Relaxed point defects in Zn4Se3S (P-43m)

Each is one defect in a periodic cell, named by the atoms that it adds and removes. Nearby atoms may have rearranged, and its site needn't be the most stable one. Unless it was free, the lattice is the bulk crystal's, which may come from another functional.

In in place of one Zn atom (InS6Se18Zn23, charge +1), relaxed in r2SCAN:
48
Lattice="-5.5974 -5.5974 5.5974 -5.5974 5.5974 5.5974 -5.5974 0 -11.1948" pbc="T T T"
Zn -7.01 1.327 -6.916
Se -8.319 -2.714 -5.686
S -5.589 0.012 -5.593
Se -8.402 2.808 -5.587
In -9.813 -4.218 -4.215
Zn -6.921 -1.321 -4.195
Zn -9.825 1.363 -4.234
Zn -4.219 1.37 -4.226
Se -8.399 0.006 -2.797
Se -2.805 -0.018 -2.811
Se -11.185 2.803 -2.806
Se -5.583 2.783 -2.786
Se -11.281 -2.718 -2.719
Zn -4.24 -1.357 -1.36
Zn -12.516 1.327 -1.402
Zn -6.962 1.361 -1.356
Zn -9.796 -1.322 -1.315
Zn -9.859 4.186 -1.299
Se -8.39 -2.798 0.006
S -11.19 0.012 0.015
S -5.599 -0.004 -0.007
Se -8.386 2.786 0.016
Zn -12.495 -1.409 1.343
Zn -4.243 1.364 1.336
Zn -6.956 -1.349 1.362
Zn -9.816 1.365 1.384
Zn -6.95 4.233 1.365
Se -5.599 -2.801 2.788
Se -8.396 -0.009 2.801
Se -2.799 0.012 2.778
Se -11.19 2.798 2.799
Se -5.601 2.78 2.783
Se -13.911 -0.087 2.884
Zn -7.006 -4.213 4.182
Zn -9.833 -1.357 4.234
Zn -4.28 -1.315 4.178
Zn -6.971 1.365 4.222
Zn -4.221 4.19 4.182
Zn -12.506 1.394 4.282
S -5.657 5.536 5.533
Se -8.396 -2.8 5.59
S -11.181 -0.007 5.61
S -5.592 0.015 5.59
Se -8.408 2.787 5.583
Zn -6.995 -1.317 6.905
Zn -9.828 1.368 6.956
Zn -7.007 4.188 6.971
Se -8.4 0.005 8.393

In in place of one Zn atom (InS6Se18Zn23, charge -1), relaxed in r2SCAN:
48
Lattice="-5.5974 -5.5974 5.5974 -5.5974 5.5974 5.5974 -5.5974 0 -11.1948" pbc="T T T"
Se -8.334 0.021 -8.424
Zn -6.959 1.464 -6.976
Zn -9.748 -1.317 -6.928
S -5.587 0.065 -5.659
Se -8.292 -2.672 -5.57
S -11.174 0.02 -5.581
Se -8.399 2.842 -5.559
In -10.158 -4.516 -4.422
Zn -12.535 -1.309 -4.175
Zn -6.89 -1.27 -4.231
Zn -9.822 1.389 -4.223
Se -2.894 0.032 -2.927
Se -5.592 -2.77 -2.776
Se -8.363 0.057 -2.787
Se -11.163 2.835 -2.795
Se -13.984 0.038 -2.729
Se -11.194 -2.584 -2.63
Zn -4.174 -1.376 -1.39
Zn -6.923 1.389 -1.356
Zn -9.789 -1.224 -1.264
Zn -12.536 1.448 -1.311
Zn -9.776 4.263 -1.348
Se -8.35 -2.739 0.019
S -5.565 -0.033 -0.041
Se -8.392 2.77 0.024
S -11.191 0.081 0.081
Zn -9.858 -4.176 1.278
Zn -4.179 1.296 1.279
Zn -12.541 -1.317 1.419
Zn -6.915 -1.336 1.391
Zn -9.816 1.39 1.438
Zn -6.968 4.19 1.413
Se -5.562 2.653 2.69
Se -11.16 -2.786 2.803
Se -5.568 -2.761 2.85
Se -8.379 -0.002 2.831
Se -13.831 0.002 2.969
Zn -7.016 -4.245 4.141
Zn -4.23 4.137 4.14
Zn -9.809 -1.37 4.27
Zn -12.463 1.388 4.34
Zn -6.95 1.383 4.258
S -6.176 4.991 4.972
Se -8.33 -2.794 5.606
Se -8.507 2.679 5.627
S -11.171 -0.061 5.678
Zn -7.011 4.147 6.934
Zn -9.883 1.308 7.038

In in place of one Zn atom (InS6Se18Zn23, charge -3), loosely relaxed in r2SCAN:
48
Lattice="-5.5974 -5.5974 5.5974 -5.5974 5.5974 5.5974 -5.5974 0 -11.1948" pbc="T T T"
Se -8.328 0.026 -8.416
Zn -6.916 1.481 -6.971
Zn -9.778 -1.26 -6.944
Se -8.417 -2.658 -5.582
S -11.198 0.034 -5.592
S -5.616 0.064 -5.616
Se -8.404 2.799 -5.567
Zn -6.944 -1.289 -4.268
Zn -12.54 -1.288 -4.186
Zn -4.216 1.324 -4.24
Zn -9.807 1.362 -4.198
Zn -12.527 4.183 -4.232
In -9.779 -4.906 -4.147
Se -2.793 -0.085 -2.893
Se -5.614 -2.805 -2.8
Se -11.165 -2.652 -2.789
Se -8.341 0.023 -2.76
Se -5.508 2.683 -2.807
Se -11.191 2.769 -2.78
Se -13.957 0.024 -2.697
Zn -10.142 4.943 -1.981
Zn -4.212 -1.408 -1.399
Zn -9.827 -1.282 -1.328
Zn -6.879 1.398 -1.303
Zn -12.551 1.439 -1.233
Se -8.368 -2.798 0.002
S -5.543 -0.08 0.007
S -11.151 0.05 0.042
Se -8.41 2.646 0.081
Zn -13.172 -0.578 1.064
Zn -4.184 1.291 1.326
Zn -6.943 4.109 1.284
Zn -6.945 -1.381 1.376
Zn -9.767 1.304 1.462
Se -5.57 2.686 2.744
Se -5.57 -2.768 2.841
Se -8.388 -0.101 2.89
Se -13.299 -0.683 3.518
Zn -7.068 -4.213 4.125
Zn -6.968 1.348 4.226
Zn -4.235 4.142 4.197
Zn -9.915 -1.462 4.274
Zn -12.47 1.34 4.322
S -5.886 5.376 5.263
Se -8.358 -2.8 5.632
Se -8.42 2.743 5.606
S -11.051 -0.018 5.773
Zn -9.769 1.353 7.077

In in place of one Zn atom (InS6Se18Zn23, charge -2, atomic moments summing to 0.5 μB), loosely relaxed in r2SCAN:
48
Lattice="-5.5974 -5.5974 5.5974 -5.5974 5.5974 5.5974 -5.5974 0 -11.1948" pbc="T T T"
Se -8.349 0.011 -8.405
Zn -6.942 1.473 -6.982
Zn -9.804 -1.305 -6.942
Se -8.403 -2.717 -5.589
S -11.192 0.025 -5.583
S -5.633 0.064 -5.627
Se -8.427 2.824 -5.597
Zn -6.965 -1.308 -4.262
Zn -12.545 -1.323 -4.199
Zn -4.211 1.327 -4.249
Zn -9.811 1.374 -4.213
In -9.661 -4.879 -4.079
Se -2.793 -0.075 -2.89
Se -5.617 -2.796 -2.808
Se -11.166 -2.717 -2.808
Se -8.369 0.032 -2.776
Se -5.531 2.707 -2.85
Se -11.189 2.832 -2.83
Se -13.937 0.019 -2.702
Zn -10.025 4.759 -1.806
Zn -4.235 -1.373 -1.404
Zn -9.853 -1.307 -1.358
Zn -6.907 1.417 -1.326
Zn -12.52 1.471 -1.302
Se -8.385 -2.777 -0.002
S -11.192 0.046 0.012
S -5.563 -0.044 0
Se -8.453 2.667 0.062
Zn -13.001 -0.84 1.19
Zn -4.196 1.307 1.343
Zn -6.956 4.126 1.272
Zn -6.955 -1.352 1.368
Zn -9.795 1.299 1.445
Se -5.594 2.707 2.75
Se -5.583 -2.759 2.823
Se -8.405 -0.085 2.881
Se -13.249 -0.654 3.573
Zn -7.064 -4.207 4.124
Zn -6.97 1.341 4.233
Zn -4.281 4.18 4.17
Zn -9.92 -1.452 4.271
Zn -12.431 1.4 4.369
S -5.841 5.452 5.317
Se -8.376 -2.803 5.626
Se -8.434 2.759 5.582
S -11.036 0.004 5.788
Zn -6.987 4.203 6.9
Zn -9.748 1.372 7.092

In in place of one Zn atom (InS12Se36Zn47, atomic moments summing to 0.7 μB), relaxed in r2SCAN:
96
Lattice="5.5974 11.1948 5.5974 5.5974 5.5974 -11.1948 -5.5974 11.1948 -5.5974" pbc="T T T"
In 1.292 18.107 -15.49
Se 0.002 14.005 -13.987
Zn 1.361 15.411 -12.516
Zn 4.291 18.191 -12.497
Se 2.813 8.4 -11.198
S 0.005 11.2 -11.195
Se 2.807 13.978 -11.175
S 0.004 16.809 -11.194
Se 2.809 19.611 -11.175
Zn 4.206 9.873 -9.825
Zn 1.363 12.552 -9.832
Zn -1.356 15.438 -9.841
Zn 4.241 15.432 -9.829
Zn 1.376 18.158 -9.825
Zn 4.24 21.049 -9.815
Se 2.808 5.598 -8.397
Se 0.007 8.398 -8.398
Se -2.793 11.194 -8.386
Se 2.776 11.216 -8.377
Se 0.019 14.006 -8.424
Se 5.592 13.982 -8.395
Se 2.813 16.798 -8.396
Se 0.008 19.601 -8.397
Se 5.603 19.605 -8.393
Se 2.8 22.405 -8.384
Se 5.505 8.549 -8.242
Zn 1.353 9.84 -6.954
Zn -1.328 12.568 -6.988
Zn 1.372 15.427 -6.973
Zn 6.954 15.427 -6.973
Zn 4.25 18.159 -6.959
Zn 1.365 21.035 -6.957
Zn 6.964 21.035 -6.956
Zn 4.2 6.972 -6.928
Zn 6.976 9.907 -6.88
Zn 4.23 12.562 -6.944
Zn 4.241 23.76 -6.95
Se -2.653 14.138 -5.685
Se 2.799 2.803 -5.591
S 0.002 5.602 -5.593
Se -2.791 8.407 -5.595
Se 2.77 8.41 -5.576
S 0.002 11.21 -5.589
Se 8.337 13.94 -5.611
Se 2.798 14.004 -5.589
S 0.046 16.817 -5.624
S 5.607 16.793 -5.598
Se 2.822 19.608 -5.605
S 5.571 11.224 -5.546
Zn 1.396 18.154 -4.266
Zn 1.366 6.954 -4.236
Zn -1.319 9.811 -4.232
Zn 4.222 9.831 -4.222
Zn 1.373 12.562 -4.22
Zn 6.931 12.56 -4.2
Zn 9.759 15.346 -4.245
Zn 4.239 15.44 -4.233
Zn -1.29 15.499 -4.218
Zn 6.971 18.159 -4.242
Zn 4.244 21.039 -4.232
Se -0.012 19.537 -2.86
Se 0.001 2.801 -2.792
Se -2.792 5.604 -2.791
Se 2.817 5.616 -2.82
Se 0.021 8.378 -2.789
Se 2.799 11.201 -2.781
Se 0.017 14.012 -2.787
Se 5.593 14.015 -2.778
Se -2.791 16.794 -2.79
Se 2.809 16.809 -2.799
Se -2.662 11.113 -2.662
Zn 1.366 4.273 -1.393
Zn -1.356 6.963 -1.355
Zn 4.25 6.963 -1.368
Zn 1.365 9.833 -1.357
Zn 4.24 12.564 -1.351
Zn 1.377 15.45 -1.36
Zn 6.964 15.443 -1.356
Zn -1.357 18.154 -1.358
Zn 4.244 18.162 -1.356
Zn 1.359 20.94 -1.442
S 0.004 5.596 0.004
Se 2.802 8.384 -0.005
S 0.024 11.192 0.023
S 5.603 11.2 0.007
Se 2.807 14.009 0.002
S 0.01 16.804 0.009
Zn 4.233 9.83 1.347
Zn 1.355 12.586 1.345
Zn 1.372 6.955 1.37
Zn 6.968 12.559 1.375
Zn 4.241 15.439 1.366
Zn 1.373 18.161 1.374
Se 2.752 11.185 2.745
Zn 4.171 12.542 4.165
S 5.373 10.947 5.366

In in place of one Zn atom (InS6Se18Zn23, charge +1), relaxed in HSE06:
48
Lattice="-5.5974 -5.5974 5.5974 -5.5974 5.5974 5.5974 -5.5974 0 -11.1948" pbc="T T T"
Zn -7.006 1.323 -6.914
Se -8.325 -2.725 -5.679
S -5.587 0.009 -5.591
Se -8.4 2.806 -5.587
In -9.814 -4.215 -4.217
Zn -6.918 -1.328 -4.196
Zn -9.827 1.362 -4.234
Zn -4.216 1.367 -4.221
Se -8.4 -0.001 -2.802
Se -2.804 -0.021 -2.808
Se -11.185 2.801 -2.805
Se -5.588 2.786 -2.79
Se -11.277 -2.73 -2.725
Zn -4.242 -1.355 -1.356
Zn -12.514 1.327 -1.399
Zn -6.966 1.361 -1.362
Zn -9.796 -1.329 -1.32
Zn -9.86 4.194 -1.311
Se -8.392 -2.798 0.009
S -11.184 0.012 0.013
S -5.601 0.002 -0.006
Se -8.386 2.792 0.009
Zn -12.501 -1.4 1.338
Zn -4.241 1.365 1.342
Zn -6.952 -1.351 1.362
Zn -9.806 1.366 1.383
Zn -6.949 4.236 1.362
Se -5.598 -2.803 2.789
Se -8.392 -0.012 2.801
Se -2.8 0.007 2.784
Se -11.187 2.795 2.799
Se -5.601 2.784 2.786
Se -13.922 -0.077 2.87
Zn -7.008 -4.21 4.184
Zn -9.832 -1.358 4.234
Zn -4.282 -1.32 4.189
Zn -6.973 1.365 4.221
Zn -4.215 4.192 4.188
Zn -12.516 1.399 4.276
S -5.648 5.546 5.541
Se -8.397 -2.799 5.593
S -11.187 -0.004 5.601
S -5.597 0.014 5.593
Se -8.406 2.79 5.584
Zn -6.993 -1.32 6.912
Zn -9.833 1.367 6.95
Zn -7.002 4.191 6.977
Se -8.4 0.007 8.394

In in place of one Zn atom (InS6Se18Zn23, atomic moments summing to 0.7 μB), relaxed in HSE06:
48
Lattice="-5.5974 -5.5974 5.5974 -5.5974 5.5974 5.5974 -5.5974 0 -11.1948" pbc="T T T"
Zn -6.982 1.38 -6.942
Se -8.277 -2.656 -5.67
S -11.187 0.02 -5.595
S -5.572 0.043 -5.618
Se -8.402 2.814 -5.577
In -9.905 -4.307 -4.286
Zn -4.22 1.388 -4.258
Zn -6.899 -1.296 -4.215
Zn -9.822 1.372 -4.228
Se -2.839 -0.02 -2.855
Se -5.599 -2.784 -2.782
Se -13.995 0.022 -2.772
Se -8.388 0.014 -2.794
Se -11.176 2.815 -2.812
Se -11.265 -2.641 -2.661
Zn -4.228 -1.36 -1.362
Zn -12.521 1.384 -1.369
Zn -6.959 1.376 -1.367
Zn -9.801 -1.286 -1.285
Zn -9.829 4.218 -1.327
Se -8.368 -2.768 0.016
S -11.194 0.049 0.05
S -5.593 -0.002 -0.019
Se -8.398 2.774 0.018
Zn -4.215 1.345 1.313
Zn -12.518 -1.376 1.372
Zn -6.935 -1.338 1.379
Zn -9.821 1.38 1.413
Zn -6.959 4.212 1.368
Se -5.598 2.73 2.746
Se -11.165 -2.81 2.807
Se -5.595 -2.784 2.817
Se -8.395 -0.009 2.814
Se -2.777 0.02 2.772
Se -13.849 -0.079 2.947
Zn -7.032 -4.237 4.156
Zn -4.231 -1.31 4.213
Zn -6.967 1.365 4.235
Zn -4.228 4.154 4.156
Zn -9.823 -1.363 4.254
Zn -12.489 1.388 4.314
S -5.825 5.359 5.349
Se -8.369 -2.791 5.596
S -11.169 -0.023 5.648
Se -8.448 2.747 5.589
Zn -7.025 4.162 6.95
Zn -6.97 -1.313 6.959
Zn -9.849 1.355 6.997

In in place of one Zn atom (InS6Se18Zn23, charge -1), relaxed in HSE06:
48
Lattice="-5.5974 -5.5974 5.5974 -5.5974 5.5974 5.5974 -5.5974 0 -11.1948" pbc="T T T"
Se -8.341 0.029 -8.417
Zn -6.946 1.461 -6.977
Zn -9.76 -1.321 -6.935
Se -8.314 -2.686 -5.57
S -11.166 0.031 -5.586
S -5.58 0.069 -5.646
Se -8.396 2.835 -5.56
In -10.173 -4.521 -4.432
Zn -12.525 -1.306 -4.184
Zn -6.891 -1.288 -4.239
Zn -9.815 1.386 -4.215
Se -2.887 0.014 -2.918
Se -5.589 -2.764 -2.768
Se -8.358 0.035 -2.789
Se -11.166 2.833 -2.799
Se -13.978 0.032 -2.738
Se -11.189 -2.592 -2.644
Zn -4.166 -1.377 -1.374
Zn -6.935 1.398 -1.36
Zn -9.79 -1.234 -1.265
Zn -12.539 1.447 -1.316
Zn -9.784 4.265 -1.349
Se -8.341 -2.732 0.02
S -5.576 -0.026 -0.049
Se -8.403 2.775 0.022
S -11.194 0.081 0.076
Zn -9.845 -4.174 1.286
Zn -4.181 1.297 1.274
Zn -12.545 -1.317 1.418
Zn -6.907 -1.333 1.4
Zn -9.822 1.395 1.434
Zn -6.968 4.185 1.412
Se -5.557 2.661 2.697
Se -11.154 -2.781 2.805
Se -8.384 -0.004 2.826
Se -5.575 -2.774 2.853
Se -13.847 0.01 2.958
Zn -7.035 -4.244 4.146
Zn -4.224 4.139 4.145
Zn -6.947 1.383 4.249
Zn -9.802 -1.364 4.279
Zn -12.461 1.387 4.339
S -6.187 4.986 4.963
Se -8.331 -2.785 5.618
Se -8.482 2.686 5.627
S -11.167 -0.054 5.687
Zn -7.014 4.158 6.939
Zn -9.87 1.317 7.038

In in place of one Zn atom (InS6Se18Zn23, charge -3), relaxed in HSE06:
48
Lattice="-5.5974 -5.5974 5.5974 -5.5974 5.5974 5.5974 -5.5974 0 -11.1948" pbc="T T T"
Se -8.33 0.029 -8.415
Zn -6.901 1.477 -6.98
Zn -9.781 -1.259 -6.941
Se -8.429 -2.677 -5.568
S -11.198 0.041 -5.591
S -5.614 0.072 -5.596
Se -8.384 2.791 -5.557
Zn -6.948 -1.301 -4.263
In -9.783 -4.921 -4.172
Zn -12.532 -1.291 -4.185
Zn -4.204 1.337 -4.23
Zn -9.791 1.355 -4.192
Zn -12.522 4.194 -4.222
Se -2.792 -0.096 -2.892
Se -11.146 -2.678 -2.811
Se -8.337 0.013 -2.751
Se -5.528 2.705 -2.813
Se -11.179 2.767 -2.777
Se -13.95 0.019 -2.693
Zn -10.152 4.952 -1.975
Zn -4.211 -1.408 -1.392
Zn -9.841 -1.291 -1.34
Zn -6.892 1.413 -1.309
Zn -12.551 1.439 -1.235
Se -8.372 -2.789 -0.002
S -5.549 -0.07 0.002
S -11.149 0.052 0.043
Se -8.424 2.669 0.055
Zn -13.162 -0.599 1.075
Zn -4.19 1.3 1.323
Zn -6.949 4.106 1.278
Zn -6.948 -1.37 1.374
Zn -9.76 1.31 1.452
Se -5.569 -2.76 2.837
Se -5.569 2.697 2.754
Se -11.209 2.783 2.802
Se -8.389 -0.1 2.893
Se -13.303 -0.723 3.53
Zn -7.076 -4.205 4.11
Zn -6.973 1.357 4.23
Zn -4.212 4.141 4.211
Zn -9.913 -1.461 4.276
Zn -12.492 1.33 4.315
S -5.893 5.378 5.247
Se -8.352 -2.797 5.635
Se -8.417 2.751 5.618
S -11.061 -0.013 5.764
Zn -9.766 1.351 7.08

In in place of one Zn atom (InS6Se18Zn23, charge -2, atomic moments summing to 0.5 μB), relaxed in HSE06:
48
Lattice="-5.5974 -5.5974 5.5974 -5.5974 5.5974 5.5974 -5.5974 0 -11.1948" pbc="T T T"
Se -8.349 0.013 -8.399
Zn -6.931 1.475 -6.979
Zn -9.808 -1.306 -6.938
Se -8.419 -2.735 -5.574
S -11.195 0.032 -5.585
S -5.627 0.066 -5.619
Se -8.419 2.826 -5.589
Zn -6.963 -1.322 -4.266
Zn -12.544 -1.328 -4.207
Zn -4.209 1.338 -4.239
Zn -9.8 1.367 -4.209
In -9.673 -4.889 -4.091
Se -2.796 -0.08 -2.89
Se -5.552 2.724 -2.853
Se -5.608 -2.798 -2.806
Se -11.153 -2.732 -2.823
Se -8.367 0.015 -2.776
Se -11.181 2.83 -2.827
Se -13.927 0.016 -2.698
Zn -10.016 4.755 -1.798
Zn -4.232 -1.372 -1.396
Zn -9.858 -1.315 -1.357
Zn -6.923 1.428 -1.338
Zn -12.516 1.473 -1.292
Se -8.387 -2.774 0.001
S -5.573 -0.035 -0.009
S -11.182 0.052 0.02
Se -8.463 2.686 0.036
Zn -12.989 -0.848 1.198
Zn -4.2 1.308 1.333
Zn -6.97 4.124 1.269
Zn -6.955 -1.346 1.366
Zn -9.78 1.309 1.442
Se -5.596 2.71 2.747
Se -5.584 -2.758 2.821
Se -8.402 -0.086 2.882
Se -13.236 -0.679 3.583
Zn -7.073 -4.201 4.115
Zn -6.977 1.352 4.232
Zn -4.269 4.177 4.174
Zn -9.925 -1.446 4.265
Zn -12.437 1.402 4.365
S -5.844 5.455 5.31
Se -8.379 -2.798 5.619
Se -8.435 2.761 5.593
S -11.05 0.002 5.781
Zn -6.982 4.209 6.911
Zn -9.749 1.364 7.095

One interstitial Mg atom (MgS6Se18Zn24, charge +2), relaxed in r2SCAN:
49
Lattice="-5.5974 -5.5974 5.5974 -5.5974 5.5974 5.5974 -5.5974 0 -11.1948" pbc="T T T"
Se -8.372 -0.02 -8.398
Zn -6.976 1.372 -6.988
S -5.512 0.063 -5.69
Se -8.399 -2.795 -5.562
Se -8.377 2.785 -5.589
Zn -9.987 -4.385 -4.406
Zn -6.798 -1.23 -4.387
Zn -9.851 1.352 -4.27
Zn -4.217 1.376 -4.229
Se -11.136 -2.788 -2.819
Mg -8.379 -2.813 -2.808
Se -5.627 -2.798 -2.797
Se -13.953 -0.021 -2.781
Se -8.375 -0.045 -2.811
Se -2.805 -0.018 -2.842
Se -11.182 2.789 -2.811
Se -5.591 2.786 -2.805
Zn -12.553 1.374 -1.385
Zn -9.812 4.2 -1.39
Zn -4.212 -1.336 -1.346
Zn -6.912 1.347 -1.341
Zn -9.951 -1.225 -1.229
Se -8.364 -2.798 -0.056
S -5.572 -0.009 -0.003
Se -8.384 2.786 -0.025
S -11.251 0.06 0.069
Zn -12.552 -1.392 1.376
Zn -6.91 -1.339 1.364
Zn -4.209 1.347 1.359
Zn -9.789 1.373 1.366
Zn -6.949 4.175 1.388
Se -5.587 -2.81 2.792
Se -8.398 -0.02 2.777
Se -13.983 0.052 2.789
Se -5.585 2.747 2.787
Zn -6.987 -4.24 4.187
Zn -9.775 -1.419 4.223
Zn -4.26 -1.337 4.216
Zn -6.967 1.349 4.213
Zn -4.21 4.171 4.182
Zn -12.378 1.204 4.384
S -5.661 5.493 5.5
Se -8.36 -2.83 5.604
S -5.593 0.002 5.579
Se -8.415 2.765 5.57
S -11.097 -0.101 5.673
Zn -6.953 -1.336 6.912
Zn -6.996 4.179 6.946
Zn -9.783 1.358 7.003

One interstitial Mg atom (MgS12Se36Zn48, charge +1, atomic moments summing to 0.6 μB), relaxed in r2SCAN:
97
Lattice="5.5974 11.1948 5.5974 5.5974 5.5974 -11.1948 -5.5974 11.1948 -5.5974" pbc="T T T"
Zn 1.151 17.962 -15.633
Se 0.02 14.017 -13.987
Mg 2.798 19.61 -13.992
Se 2.8 22.329 -13.99
Zn 1.357 15.464 -12.54
Se 2.818 19.623 -11.269
Se 2.814 8.414 -11.195
S 0.013 11.219 -11.204
Se 2.798 14.015 -11.2
S 0.002 16.812 -11.188
S 5.743 16.669 -11.048
Zn 1.372 18.179 -9.862
Zn 4.248 9.863 -9.841
Zn 1.356 12.574 -9.841
Zn -1.369 15.436 -9.827
Zn 4.251 15.37 -9.792
Zn 7.008 18.192 -9.779
Zn 4.26 21.064 -9.84
Se 2.81 5.619 -8.408
Se 0 8.41 -8.394
Se 5.672 8.417 -8.397
Se -2.801 11.213 -8.385
Se 2.801 11.209 -8.399
Se -0.003 14.004 -8.389
Se 5.618 13.962 -8.363
Se 2.844 16.831 -8.443
Se 5.603 19.618 -8.397
Se 2.818 22.416 -8.413
Zn 4.248 6.967 -6.959
Zn 1.367 9.837 -6.963
Zn 1.413 15.457 -7.035
Zn 4.256 18.176 -6.958
Zn 6.968 21.046 -6.957
Zn 1.386 21.069 -6.961
Zn 4.252 23.773 -6.962
Zn -1.364 12.571 -6.944
Zn 4.15 12.633 -6.943
Zn 6.956 15.434 -6.948
Zn 6.757 10.068 -6.747
S 0.153 16.962 -5.762
Se 2.807 2.816 -5.604
S -0.002 5.62 -5.588
Se -2.785 8.415 -5.583
Se 2.809 8.409 -5.598
S 0.004 11.217 -5.596
Se 8.371 13.96 -5.612
Se 2.758 14.062 -5.563
S 5.604 16.807 -5.599
Se 2.848 19.654 -5.616
Se -2.804 14.015 -5.517
S 5.43 11.363 -5.439
Zn -1.157 15.667 -4.436
Zn 1.44 18.227 -4.255
Zn 1.355 6.981 -4.245
Zn -1.346 9.864 -4.24
Zn 4.163 9.855 -4.172
Zn 1.338 12.58 -4.229
Zn 6.945 12.629 -4.161
Zn 9.779 15.365 -4.224
Zn 4.237 15.472 -4.217
Zn 6.957 18.183 -4.244
Zn 4.258 21.072 -4.226
Se 0.015 2.815 -2.794
Se -2.792 5.609 -2.796
Se 2.793 5.612 -2.796
Se -0.004 8.419 -2.797
Se 5.634 8.458 -2.836
Se -2.796 11.285 -2.795
Se -0.073 14.021 -2.784
Se 5.58 14.054 -2.753
Se 2.783 16.818 -2.785
Se -0.011 19.56 -2.83
Se 2.755 11.234 -2.748
Zn -1.378 6.989 -1.377
Zn 4.245 7.035 -1.446
Zn -1.355 18.152 -1.36
Zn 4.239 18.169 -1.354
Zn 1.382 20.96 -1.418
Zn 1.355 4.265 -1.347
Zn 1.406 9.774 -1.343
Zn 4.237 12.582 -1.337
Zn 1.354 15.466 -1.343
Zn 6.975 15.475 -1.347
Zn -1.156 12.377 -1.156
S -0.003 5.624 -0.004
Se 2.83 8.364 0.022
S 5.602 11.207 0.005
Se 2.792 14.023 0.008
S 0.009 16.829 0.007
Zn 1.362 6.946 1.363
Zn 4.247 9.84 1.355
Zn 6.974 12.576 1.353
Zn 4.243 15.447 1.367
Zn 1.387 18.176 1.38
Se 2.799 11.173 2.799
Zn 4.198 12.582 4.183
S 5.459 11.045 5.453

One interstitial Cl atom (ClS6Se18Zn24, charge -1), relaxed in r2SCAN:
49
Lattice="-5.5974 -5.5974 5.5974 -5.5974 5.5974 5.5974 -5.5974 0 -11.1948" pbc="T T T"
Se -8.412 -0.044 -8.359
Zn -6.999 1.394 -6.946
Zn -9.841 4.231 -6.902
Se -8.662 -2.828 -5.586
S -5.629 0.172 -5.568
Se -8.432 2.771 -5.573
Zn -9.848 1.282 -4.283
Zn -9.927 -4.302 -4.202
Zn -7.006 -1.415 -4.194
Zn -4.254 1.396 -4.201
Se -11.209 2.764 -3.002
Se -11.254 -2.822 -2.811
Se -14.019 -0.021 -2.771
Se -8.426 -0.022 -2.756
Se -2.839 -0.04 -2.785
Se -5.593 2.774 -2.733
Se -5.626 -2.833 -2.541
Zn -9.862 -1.45 -1.359
Zn -4.248 -1.372 -1.27
Zn -6.907 1.293 -1.334
Zn -12.591 1.378 -1.343
Zn -9.84 4.194 -1.333
Se -8.407 -2.825 0.029
S -11.219 -0.228 0.026
S -0.065 -0.012 -0.023
Cl -11.22 2.782 0.031
Se -8.186 2.764 0.045
S -5.578 -0.023 0.08
Zn -12.58 -1.446 1.416
Zn -7.003 -1.368 1.36
Zn -4.239 1.342 1.439
Zn -9.855 1.358 1.397
Zn -6.902 4.207 1.442
Se -5.669 -2.829 2.773
Se -14.009 -0.024 2.824
Se -8.424 -0.029 2.83
Se -5.583 2.769 2.889
Zn -7.02 -4.253 4.224
Zn -4.353 -1.386 4.213
Zn -9.849 -1.381 4.284
Zn -12.583 1.285 4.343
Zn -7.01 1.347 4.259
Se -8.426 -2.836 5.632
S -5.669 -0.036 5.584
Se -8.422 2.768 5.631
S -11.177 -0.042 5.673
Zn -6.988 4.226 6.924
Zn -6.998 -1.378 6.971
Zn -9.845 1.348 6.997

One interstitial Cl atom (ClS6Se18Zn24, charge +1), loosely relaxed in r2SCAN:
49
Lattice="-5.5974 -5.5974 5.5974 -5.5974 5.5974 5.5974 -5.5974 0 -11.1948" pbc="T T T"
Se -8.356 0.004 -8.422
Zn -9.818 -1.307 -6.949
Zn -6.917 1.345 -6.945
Se -8.282 -2.677 -5.618
S -11.181 0.009 -5.588
S -5.535 0.028 -5.613
Se -8.386 2.781 -5.614
Zn -12.529 -1.325 -4.229
Zn -6.874 -1.262 -4.224
Zn -9.82 1.373 -4.227
Zn -4.218 1.397 -4.247
Zn -9.286 -3.639 -3.71
Se -8.391 0.011 -2.796
Se -2.814 -0.031 -2.842
Se -11.216 2.786 -2.805
Se -5.594 2.781 -2.797
Se -11.189 -2.684 -2.691
Se -13.987 -0.016 -2.75
Zn -4.249 -1.38 -1.388
Zn -6.959 1.359 -1.368
Zn -9.835 4.237 -1.372
Zn -9.8 -1.276 -1.264
Zn -12.524 1.341 -1.32
Se -8.359 -2.776 0.029
S -5.596 -0.037 -0.049
Se -8.423 2.771 -0.027
S -11.198 0.018 0.062
Cl -15.808 -0.052 0.959
Zn -4.207 1.271 1.269
Zn -6.988 4.176 1.332
Zn -12.545 -1.367 1.377
Zn -6.921 -1.349 1.374
Zn -9.813 1.366 1.39
Se -5.653 2.622 2.659
Se -5.549 -2.778 2.813
Se -8.406 -0.04 2.79
Se -11.186 2.807 2.782
Se -13.81 0.03 2.982
Zn -4.192 3.966 3.971
Zn -7.074 -4.11 4.105
Zn -9.833 -1.387 4.231
Zn -6.976 1.294 4.225
Zn -12.401 1.434 4.38
S -6.063 5.162 5.111
Se -8.533 2.637 5.54
Se -8.377 -2.786 5.624
S -11.174 -0.072 5.65
Zn -9.872 1.271 7.021
Zn -7.214 3.982 6.989
